Relaxed structures: F-43m ZnSe(111)B on I222 Ag2BaSnSe4(010)

8 cells of ZnSe(111)B on 2 of Ag2BaSnSe4(010), with [10-1] along [001]; the film is strained by +4.6% and +3.3% in the plane and −2.2% along its normal. The learned potential PET-MAD placed the film on the substrate, for up to three pairs of terminations. DFT then relaxed up to 6 Å on each side of the interface, with the rest of the substrate held and the rest of the film rigid, and the same atoms of each slab alone.

The interface (24 Ag, 12 Ba, 104 Se, 12 Sn and 56 Zn atoms), relaxed in r2SCAN+rVV10:
208
Lattice="0 8.3494 0 -14.2779 0 0 0 0 57.6" pbc="T T F"
Se -8.528 1.61 6.898
Se -1.389 1.61 6.898
Se -12.883 6.733 6.904
Se -5.744 6.733 6.904
Sn -14.273 0.002 8.264
Sn -7.134 0.002 8.264
Ag -10.54 1.453 8.439
Ag -3.401 1.453 8.439
Ag -10.865 6.893 8.437
Ag -3.726 6.893 8.437
Ba -7.138 4.172 8.549
Ba 0.001 4.172 8.549
Se -12.731 1.433 9.76
Se -5.592 1.433 9.76
Se -8.678 6.924 9.766
Se -1.539 6.924 9.766
Se -9.234 2.707 10.72
Se -2.095 2.707 10.72
Se -12.181 5.639 10.72
Se -5.042 5.639 10.72
Ba -10.708 0 12.176
Ba -3.57 0 12.176
Ag -7.139 2.683 12.176
Ag 0 2.683 12.176
Sn -10.708 4.175 12.176
Sn -3.57 4.175 12.176
Ag -7.139 5.667 12.176
Ag 0 5.667 12.176
Se -12.173 2.722 13.654
Se -5.034 2.722 13.654
Se -9.244 5.627 13.654
Se -2.105 5.627 13.654
Se -8.604 1.453 14.436
Se -1.465 1.453 14.436
Se -12.813 6.897 14.436
Se -5.674 6.897 14.436
Sn -7.139 0 15.915
Sn 0 0 15.915
Ag -10.708 1.492 15.915
Ag -3.57 1.492 15.915
Ba -7.139 4.175 15.915
Ba 0 4.175 15.915
Ag -10.708 6.858 15.915
Ag -3.57 6.858 15.915
Se -12.813 1.453 17.393
Se -5.674 1.453 17.393
Se -8.604 6.897 17.393
Se -1.465 6.897 17.393
Se -9.244 2.722 18.176
Se -2.105 2.722 18.176
Se -12.173 5.627 18.176
Se -5.034 5.627 18.176
Ba -10.708 0 19.654
Ba -3.57 0 19.654
Ag -7.139 2.683 19.654
Ag 0 2.683 19.654
Sn -10.708 4.175 19.654
Sn -3.57 4.175 19.654
Ag -7.139 5.667 19.654
Ag 0 5.667 19.654
Se -12.173 2.722 21.133
Se -5.034 2.722 21.133
Se -9.244 5.627 21.133
Se -2.105 5.627 21.133
Se -8.604 1.453 21.915
Se -1.465 1.453 21.915
Se -12.813 6.897 21.915
Se -5.674 6.897 21.915
Ba -7.186 4.149 23.348
Ag -3.496 6.893 23.318
Ag -10.675 1.494 23.413
Ag -3.57 1.482 23.39
Ag -10.76 6.885 23.402
Sn -7.158 8.329 23.382
Sn -0.006 8.348 23.411
Ba -14.237 4.2 23.476
Se -5.664 1.401 24.871
Se -12.779 1.458 24.855
Se -8.691 6.937 24.856
Se -1.448 6.881 24.886
Se -4.946 5.546 25.454
Se -9.281 2.716 25.718
Se -1.864 2.512 25.756
Se -12.601 5.723 26.248
Ag -7.043 5.577 26.812
Sn -3.497 4.047 26.932
Ag -7.122 2.721 27.048
Ba -3.541 8.245 27.122
Ag -14.072 2.766 27.234
Sn -10.8 4.187 27.207
Ba -10.863 0.074 27.281
Se -9.082 5.834 28.253
Se -5.008 2.611 28.452
Se -2.471 5.589 28.628
Ag -13.854 5.271 28.727
Se -12.085 2.702 28.807
Zn -4.303 4.393 30.085
Zn -8.447 4.959 30.359
Se -13.418 1.305 31.324
Se -6.237 1.266 31.316
Se -6.26 5.369 31.288
Se -13.408 5.553 31.31
Se -9.856 7.6 31.276
Se -2.656 7.691 31.336
Se -9.768 3.424 31.578
Se -2.709 3.389 31.626
Zn -0.12 3.416 32.133
Zn -11.164 1.137 32.207
Zn -11.041 5.558 32.177
Zn -0.304 7.646 32.158
Zn -7.593 7.839 32.214
Zn -3.96 1.244 32.283
Zn -7.322 3.202 32.303
Zn -3.256 5.656 32.436
Se -10.981 1.333 34.64
Se -0.278 3.424 34.613
Se -10.998 5.517 34.641
Se -7.42 7.575 34.63
Se -0.282 7.589 34.635
Se -3.861 1.321 34.712
Se -7.396 3.414 34.709
Se -3.861 5.523 34.731
Zn -8.596 1.331 35.388
Zn -1.457 1.331 35.388
Zn -12.166 3.418 35.388
Zn -5.027 3.418 35.388
Zn -8.596 5.505 35.388
Zn -1.457 5.505 35.388
Zn -12.166 7.593 35.388
Zn -5.027 7.593 35.388
Se -8.603 1.33 37.838
Se -1.464 1.33 37.838
Se -12.173 3.418 37.838
Se -5.034 3.418 37.838
Se -8.603 5.505 37.838
Se -1.464 5.505 37.838
Se -12.173 7.592 37.838
Se -5.034 7.592 37.838
Zn -13.356 1.331 38.577
Zn -6.217 1.331 38.577
Zn -9.786 3.418 38.577
Zn -2.647 3.418 38.577
Zn -13.356 5.505 38.577
Zn -6.217 5.505 38.577
Zn -9.786 7.593 38.577
Zn -2.647 7.593 38.577
Se -13.363 1.33 41.027
Se -6.223 1.33 41.027
Se -9.793 3.418 41.027
Se -2.654 3.418 41.027
Se -13.363 5.505 41.027
Se -6.223 5.505 41.027
Se -9.793 7.592 41.027
Se -2.654 7.592 41.027
Zn -10.976 1.331 41.765
Zn -3.837 1.331 41.765
Zn -7.407 3.418 41.765
Zn -0.268 3.418 41.765
Zn -10.976 5.505 41.765
Zn -3.837 5.505 41.765
Zn -7.407 7.593 41.765
Zn -0.268 7.593 41.765
Se -10.983 1.33 44.215
Se -3.844 1.33 44.215
Se -7.413 3.418 44.215
Se -0.274 3.418 44.215
Se -10.983 5.505 44.215
Se -3.844 5.505 44.215
Se -7.413 7.592 44.215
Se -0.274 7.592 44.215
Zn -8.596 1.331 44.953
Zn -1.457 1.331 44.953
Zn -12.166 3.418 44.953
Zn -5.027 3.418 44.953
Zn -8.596 5.505 44.953
Zn -1.457 5.505 44.953
Zn -12.166 7.593 44.953
Zn -5.027 7.593 44.953
Se -8.587 1.328 47.401
Se -1.448 1.328 47.404
Se -12.155 3.416 47.404
Se -5.016 3.415 47.403
Se -8.587 5.503 47.404
Se -1.448 5.503 47.401
Se -12.155 7.59 47.403
Se -5.016 7.591 47.404
Zn -13.335 1.329 48.104
Zn -6.196 5.504 48.104
Zn -6.189 1.33 48.174
Zn -9.771 3.424 48.179
Zn -2.632 3.408 48.179
Zn -13.328 5.505 48.174
Zn -9.771 7.583 48.179
Zn -2.632 7.599 48.179
Se -13.325 1.331 50.594
Se -6.061 1.332 50.625
Se -2.679 3.318 50.634
Se -9.819 3.514 50.633
Se -13.2 5.507 50.625
Se -6.186 5.505 50.594
Se -9.818 7.493 50.634
Se -2.68 7.688 50.633
Zn -10.769 1.33 50.684
Zn -7.449 3.274 50.686
Zn -0.31 3.566 50.681
Zn -3.63 5.505 50.684
Zn -0.31 7.449 50.686
Zn -7.449 7.74 50.681

The strained slab of F-43m ZnSe(111)B alone (56 Se and 56 Zn atoms), relaxed in r2SCAN+rVV10:
112
Lattice="0 8.3494 0 -14.2779 0 0 0 0 33.6" pbc="T T F"
Zn -8.873 5.404 6.842
Zn -5.211 3.57 7.061
Se -13.476 1.312 7.283
Se -2.898 3.408 7.321
Se -13.44 5.55 7.347
Se -6.553 5.531 7.252
Se -2.64 7.631 7.33
Se -6.272 1.371 7.397
Se -9.964 3.383 7.438
Se -9.87 7.545 7.355
Zn -0.313 7.618 8.206
Zn -11.331 1.239 8.251
Zn -3.785 1.19 8.308
Zn -14.09 3.428 8.269
Zn -11.269 5.517 8.336
Zn -7.651 7.843 8.325
Zn -7.699 3.19 8.365
Zn -3.236 5.593 8.364
Se -10.977 1.322 10.665
Se -3.86 1.329 10.742
Se -0.287 3.416 10.684
Se -10.987 5.507 10.749
Se -3.863 5.507 10.71
Se -7.417 7.6 10.713
Se -0.28 7.597 10.704
Se -7.429 3.421 10.751
Zn -8.598 1.331 11.442
Zn -1.459 1.331 11.442
Zn -12.167 3.418 11.442
Zn -5.028 3.418 11.442
Zn -8.598 5.505 11.442
Zn -1.459 5.505 11.442
Zn -12.167 7.593 11.442
Zn -5.028 7.593 11.442
Se -8.604 1.331 13.892
Se -1.465 1.331 13.892
Se -12.174 3.418 13.892
Se -5.035 3.418 13.892
Se -8.604 5.505 13.892
Se -1.465 5.505 13.892
Se -12.174 7.593 13.892
Se -5.035 7.593 13.892
Zn -13.357 1.331 14.631
Zn -6.218 1.331 14.631
Zn -9.787 3.418 14.631
Zn -2.649 3.418 14.631
Zn -13.357 5.505 14.631
Zn -6.218 5.505 14.631
Zn -9.787 7.593 14.631
Zn -2.649 7.593 14.631
Se -13.364 1.331 17.081
Se -6.225 1.331 17.081
Se -9.794 3.418 17.081
Se -2.655 3.418 17.081
Se -13.364 5.505 17.081
Se -6.225 5.505 17.081
Se -9.794 7.593 17.081
Se -2.655 7.593 17.081
Zn -10.977 1.331 17.819
Zn -3.838 1.331 17.819
Zn -7.408 3.418 17.819
Zn -0.269 3.418 17.819
Zn -10.977 5.505 17.819
Zn -3.838 5.505 17.819
Zn -7.408 7.593 17.819
Zn -0.269 7.593 17.819
Se -10.984 1.331 20.269
Se -3.845 1.331 20.269
Se -7.415 3.418 20.269
Se -0.276 3.418 20.269
Se -10.984 5.505 20.269
Se -3.845 5.505 20.269
Se -7.415 7.593 20.269
Se -0.276 7.593 20.269
Zn -8.598 1.331 21.007
Zn -1.459 1.331 21.007
Zn -12.167 3.418 21.007
Zn -5.028 3.418 21.007
Zn -8.598 5.505 21.007
Zn -1.459 5.505 21.007
Zn -12.167 7.593 21.007
Zn -5.028 7.593 21.007
Se -8.589 1.328 23.455
Se -1.45 1.328 23.458
Se -12.157 3.417 23.458
Se -5.018 3.416 23.457
Se -8.589 5.503 23.458
Se -1.45 5.503 23.455
Se -12.157 7.59 23.457
Se -5.018 7.591 23.458
Zn -13.336 1.33 24.158
Zn -6.19 1.33 24.228
Zn -9.772 3.424 24.233
Zn -2.633 3.408 24.233
Zn -13.329 5.505 24.228
Zn -6.197 5.504 24.158
Zn -9.772 7.583 24.233
Zn -2.633 7.599 24.233
Se -13.327 1.331 26.647
Se -6.188 5.505 26.647
Zn -10.771 1.33 26.738
Se -6.063 1.332 26.679
Zn -7.451 3.274 26.74
Se -2.681 3.318 26.688
Se -9.82 3.514 26.687
Zn -0.311 3.566 26.735
Se -13.202 5.507 26.679
Zn -3.632 5.505 26.738
Zn -0.312 7.449 26.74
Se -9.82 7.493 26.688
Zn -7.45 7.74 26.735
Se -2.681 7.688 26.687

The interface (24 Ag, 12 Ba, 104 Se, 12 Sn and 56 Zn atoms), relaxed in r2SCAN+rVV10:
208
Lattice="0 8.3494 0 -14.2779 0 0 0 0 60.48" pbc="T T F"
Se -8.528 1.61 7.232
Se -1.389 1.61 7.232
Se -12.883 6.733 7.238
Se -5.744 6.733 7.238
Sn -14.273 0.002 8.598
Sn -7.134 0.002 8.598
Ag -10.54 1.453 8.773
Ag -3.401 1.453 8.773
Ag -10.865 6.893 8.771
Ag -3.726 6.893 8.771
Ba -7.138 4.172 8.884
Ba 0.001 4.172 8.884
Se -12.731 1.433 10.095
Se -5.592 1.433 10.095
Se -8.678 6.924 10.1
Se -1.539 6.924 10.1
Se -9.234 2.707 11.055
Se -2.095 2.707 11.055
Se -12.181 5.639 11.054
Se -5.042 5.639 11.054
Ba -10.708 0 12.51
Ba -3.57 0 12.51
Ag -7.139 2.683 12.51
Ag 0 2.683 12.51
Sn -10.708 4.175 12.51
Sn -3.57 4.175 12.51
Ag -7.139 5.667 12.51
Ag 0 5.667 12.51
Se -12.173 2.722 13.988
Se -5.034 2.722 13.988
Se -9.244 5.627 13.988
Se -2.105 5.627 13.988
Se -8.604 1.453 14.771
Se -1.465 1.453 14.771
Se -12.813 6.897 14.771
Se -5.674 6.897 14.771
Sn -7.139 0 16.249
Sn 0 0 16.249
Ag -10.708 1.492 16.249
Ag -3.57 1.492 16.249
Ba -7.139 4.175 16.249
Ba 0 4.175 16.249
Ag -10.708 6.858 16.249
Ag -3.57 6.858 16.249
Se -12.813 1.453 17.728
Se -5.674 1.453 17.728
Se -8.604 6.897 17.728
Se -1.465 6.897 17.728
Se -9.244 2.722 18.51
Se -2.105 2.722 18.51
Se -12.173 5.627 18.51
Se -5.034 5.627 18.51
Ba -10.708 0 19.988
Ba -3.57 0 19.988
Ag -7.139 2.683 19.988
Ag 0 2.683 19.988
Sn -10.708 4.175 19.988
Sn -3.57 4.175 19.988
Ag -7.139 5.667 19.988
Ag 0 5.667 19.988
Se -12.173 2.722 21.467
Se -5.034 2.722 21.467
Se -9.244 5.627 21.467
Se -2.105 5.627 21.467
Se -8.604 1.453 22.249
Se -1.465 1.453 22.249
Se -12.813 6.897 22.249
Se -5.674 6.897 22.249
Ag -10.609 6.891 23.627
Ag -3.524 6.853 23.643
Sn -7.122 0.011 23.744
Ag -3.589 1.45 23.7
Ag -10.72 1.488 23.706
Ba -0.027 4.159 23.724
Sn -0.004 8.341 23.711
Ba -7.141 4.167 23.757
Se -12.834 1.516 25.153
Se -5.662 1.458 25.21
Se -8.573 6.941 25.248
Se -1.468 6.851 25.157
Se -12.017 5.708 25.79
Se -2.095 2.396 26.085
Se -8.903 2.694 26.285
Se -5.277 5.303 26.353
Sn -10.558 4.31 27.329
Ba -3.681 8.058 27.301
Ba -10.873 0.225 27.384
Ag -13.902 5.114 27.427
Sn -3.538 3.867 27.596
Ag -7.317 5.753 27.781
Ag -0.627 2.499 28.179
Ag -7.088 2.832 28.156
Se -1.865 5.576 28.441
Se -12.349 3.133 28.674
Se -9.603 6.016 28.947
Se -4.622 2.182 29.219
Se -0.294 7.305 30.614
Se -7.342 7.757 30.59
Se -10.986 0.765 30.739
Se -7.765 3.303 30.714
Se -4.191 5.586 30.703
Se -0.702 2.961 30.77
Zn -12.538 2.647 31.182
Zn -5.403 3.558 31.24
Zn -1.761 5.301 31.196
Zn -8.408 5.593 31.208
Zn -8.7 1.174 31.594
Zn -1.117 0.862 31.744
Zn -12.528 7.665 31.756
Zn -5.493 7.124 31.861
Se -12.332 3.201 33.689
Se -8.797 5.372 33.73
Se -5.197 3.216 33.751
Se -1.639 5.245 33.776
Se -1.668 1.061 34.038
Se -8.77 1.178 34.007
Se -12.338 7.329 34.083
Se -5.202 7.428 34.154
Zn -13.492 1.164 34.64
Zn -6.386 1.231 34.638
Zn -2.856 3.247 34.6
Zn -9.981 3.282 34.58
Zn -13.584 5.196 34.601
Zn -6.434 5.253 34.613
Zn -2.758 7.254 34.644
Zn -9.89 7.399 34.631
Se -13.524 1.121 37.076
Se -6.385 1.121 37.076
Se -9.954 3.208 37.076
Se -2.815 3.208 37.076
Se -13.524 5.295 37.076
Se -6.385 5.295 37.076
Se -9.954 7.383 37.076
Se -2.815 7.383 37.076
Zn -11.137 1.121 37.814
Zn -3.998 1.121 37.814
Zn -7.568 3.208 37.814
Zn -0.429 3.208 37.814
Zn -11.137 5.296 37.814
Zn -3.998 5.296 37.814
Zn -7.568 7.383 37.814
Zn -0.429 7.383 37.814
Se -11.144 1.121 40.264
Se -4.005 1.121 40.264
Se -7.574 3.208 40.264
Se -0.435 3.208 40.264
Se -11.144 5.295 40.264
Se -4.005 5.295 40.264
Se -7.574 7.383 40.264
Se -0.435 7.383 40.264
Zn -8.758 1.121 41.003
Zn -1.619 1.121 41.003
Zn -12.327 3.208 41.003
Zn -5.188 3.208 41.003
Zn -8.758 5.296 41.003
Zn -1.619 5.296 41.003
Zn -12.327 7.383 41.003
Zn -5.188 7.383 41.003
Se -8.764 1.121 43.452
Se -1.625 1.121 43.452
Se -12.334 3.208 43.452
Se -5.195 3.208 43.452
Se -8.764 5.295 43.452
Se -1.625 5.295 43.452
Se -12.334 7.383 43.452
Se -5.195 7.383 43.452
Zn -13.517 1.121 44.191
Zn -6.378 1.121 44.191
Zn -9.947 3.208 44.191
Zn -2.808 3.208 44.191
Zn -13.517 5.296 44.191
Zn -6.378 5.296 44.191
Zn -9.947 7.383 44.191
Zn -2.808 7.383 44.191
Se -13.524 1.121 46.641
Se -6.385 1.121 46.641
Se -9.954 3.208 46.641
Se -2.815 3.208 46.641
Se -13.524 5.295 46.641
Se -6.385 5.295 46.641
Se -9.954 7.383 46.641
Se -2.815 7.383 46.641
Zn -11.136 1.126 47.339
Zn -3.997 1.117 47.34
Zn -7.568 3.209 47.319
Zn -11.136 5.291 47.34
Zn -3.997 5.301 47.339
Zn -0.429 7.384 47.319
Zn -0.415 3.209 47.356
Zn -7.554 7.384 47.356
Se -4.038 1.07 49.822
Se -11.174 1.175 49.818
Se -11.177 5.245 49.822
Se -4.035 5.349 49.818
Se -7.565 3.208 49.868
Se -0.341 3.209 49.88
Se -7.479 7.384 49.88
Se -0.426 7.383 49.868
Zn -5.091 3.212 49.994
Zn -12.23 7.387 49.994
Zn -8.793 1.06 50.051
Zn -1.654 1.183 50.051
Zn -1.654 5.235 50.051
Zn -8.793 5.358 50.051
Zn -12.314 3.212 51.1
Zn -5.175 7.387 51.1
Se -11.767 3.18 53.256
Se -4.628 7.354 53.256

The strained slab of F-43m ZnSe(111)B alone (56 Se and 56 Zn atoms), relaxed in r2SCAN+rVV10:
112
Lattice="0 8.3494 0 -14.2779 0 0 0 0 35.84" pbc="T T F"
Se -11.144 1.122 6.571
Se -7.634 3.182 6.579
Se -0.495 3.239 6.578
Se -4.004 5.296 6.571
Se -7.634 7.412 6.578
Se -0.495 7.357 6.579
Zn -8.795 1.123 7.485
Zn -1.087 1.123 7.533
Zn -12.651 2.703 7.538
Zn -5.512 3.716 7.539
Zn -8.225 5.297 7.533
Zn -1.657 5.298 7.485
Zn -5.512 6.877 7.538
Zn -12.652 7.891 7.539
Se -8.785 1.121 9.939
Se -1.666 1.121 9.906
Se -12.345 3.224 9.904
Se -5.207 3.194 9.905
Se -8.805 5.296 9.906
Se -1.646 5.296 9.939
Se -12.346 7.369 9.904
Se -5.206 7.399 9.903
Zn -6.418 1.121 10.637
Zn -9.952 3.187 10.637
Zn -2.813 3.23 10.637
Zn -13.557 5.296 10.637
Zn -9.952 7.405 10.637
Zn -2.813 7.362 10.637
Zn -13.536 1.122 10.661
Zn -6.397 5.297 10.661
Se -13.521 1.119 13.095
Se -6.382 1.119 13.095
Se -9.952 3.206 13.095
Se -2.813 3.206 13.095
Se -13.521 5.293 13.095
Se -6.382 5.293 13.095
Se -9.952 7.381 13.095
Se -2.813 7.381 13.095
Zn -11.135 1.119 13.834
Zn -3.996 1.119 13.834
Zn -7.565 3.206 13.834
Zn -0.426 3.206 13.834
Zn -11.135 5.294 13.834
Zn -3.996 5.294 13.834
Zn -7.565 7.381 13.834
Zn -0.426 7.381 13.834
Se -11.142 1.119 16.284
Se -4.003 1.119 16.284
Se -7.572 3.206 16.284
Se -0.433 3.206 16.284
Se -11.142 5.293 16.284
Se -4.003 5.293 16.284
Se -7.572 7.381 16.284
Se -0.433 7.381 16.284
Zn -8.755 1.119 17.022
Zn -1.616 1.119 17.022
Zn -12.325 3.206 17.022
Zn -5.186 3.206 17.022
Zn -8.755 5.294 17.022
Zn -1.616 5.294 17.022
Zn -12.325 7.381 17.022
Zn -5.186 7.381 17.022
Se -8.762 1.119 19.472
Se -1.623 1.119 19.472
Se -12.331 3.206 19.472
Se -5.192 3.206 19.472
Se -8.762 5.293 19.472
Se -1.623 5.293 19.472
Se -12.331 7.381 19.472
Se -5.192 7.381 19.472
Zn -13.514 1.119 20.21
Zn -6.375 1.119 20.21
Zn -9.945 3.206 20.21
Zn -2.806 3.206 20.21
Zn -13.514 5.294 20.21
Zn -6.375 5.294 20.21
Zn -9.945 7.381 20.21
Zn -2.806 7.381 20.21
Se -13.521 1.119 22.66
Se -6.382 1.119 22.66
Se -9.952 3.206 22.66
Se -2.813 3.206 22.66
Se -13.521 5.293 22.66
Se -6.382 5.293 22.66
Se -9.952 7.381 22.66
Se -2.813 7.381 22.66
Zn -7.566 3.207 23.339
Zn -0.427 7.382 23.339
Zn -11.133 1.124 23.358
Zn -3.995 1.115 23.36
Zn -0.413 3.207 23.376
Zn -11.134 5.29 23.36
Zn -3.994 5.299 23.358
Zn -7.552 7.382 23.376
Se -4.035 1.068 25.842
Se -11.171 1.173 25.838
Se -11.174 5.243 25.842
Se -4.032 5.347 25.838
Se -7.562 3.206 25.888
Se -0.338 3.207 25.9
Se -7.477 7.382 25.9
Se -0.423 7.381 25.888
Zn -5.089 3.21 26.014
Zn -12.228 7.385 26.014
Zn -8.791 1.058 26.071
Zn -1.652 1.182 26.07
Zn -1.652 5.233 26.071
Zn -8.791 5.356 26.07
Zn -12.311 3.211 27.12
Zn -5.172 7.385 27.12
Se -11.764 3.178 29.276
Se -4.625 7.352 29.276
